YCuTe2 (C2/m)

YCuTe2 was derived from YCuSe2 (C2/m; itself a constructed crystal) by replacing Se by Te.

The geometry is from HSE06 (our DFT code, 420 eV cutoff) under symmetry constraints. Values from r2SCAN (our DFT code) and the machine-learned potential PET-OMAD-S follow a separate relaxation.

Computing times, on virtual CPUs of a shared AMD EPYC server
Method | k-points | One run
HSE06 (our DFT code) | 4×3×4 | 93 s on 2 CPUs
r2SCAN (our DFT code) | 6×4×6 | 1.8 min on 1 CPU
SCAN (VASP) | 6×4×6 | not given
mTASK (VASP) | 6×4×6 | not given
HSE12s (our DFT code) | 4×3×4 | 58 s on 2 CPUs
PET-OMAD-S | n/a | under 1 s on 1 CPU
One run is the wall time to compute the 8-atom cell from scratch, at fixed geometry with those k-points, plus any analysis of its bands, orbitals and charges, which differs between methods. Semilocal runs correct the energies, forces and stresses of HSE06 (our DFT code) and HSE12s (our DFT code) for a coarse k-mesh, and a single run's time leaves them out.

Spin-orbit coupling is left out of the properties listed below, though the crystal holds Te. The HSE06 k-mesh is coarse, which can put its gap about 0.05 eV off.

The crystal is monoclinic (C2/m). Its primitive cell in JSON:
{"lattice_angstrom": [[0.0, 4.333, 0.0], [-3.5556, 0.0, 6.577], [7.8554, -2.1665, 0.0767]], "species": ["Cu", "Cu", "Te", "Te", "Te", "Te", "Y", "Y"], "fractional": [[0.07, 0.408, 0.14], [0.93, 0.592, 0.86], [0.1218, 0.7975, 0.2436], [0.8782, 0.2025, 0.7564], [0.3812, 0.7223, 0.7624], [0.6188, 0.2777, 0.2376], [0.2569, 0.2645, 0.5138], [0.7431, 0.7355, 0.4862]]}

Property | Method and value
Band gap (eV) | HSE06 gives 1.18, r2SCAN gives 0.75
Formation energy (eV/atom) | HSE06 gives −1.147, r2SCAN gives −1.081, PET-OMAD-S gives −0.900
Volume per atom (Å³) | HSE06 gives 28.13, r2SCAN gives 27.91, PET-OMAD-S gives 26.51
Bulk modulus (GPa) | HSE06 gives 40, r2SCAN gives 44, PET-OMAD-S gives 43

In HSE06 the gap is indirect. PBEsol in our DFT code disagrees on the band gap, giving 0.20 eV. Local-orbital PBEsol in the program SIESTA disagrees on the band gap, giving 0.26 eV.

At 0 K, PBEsol in our DFT code finds no imaginary vibration at the zone centre.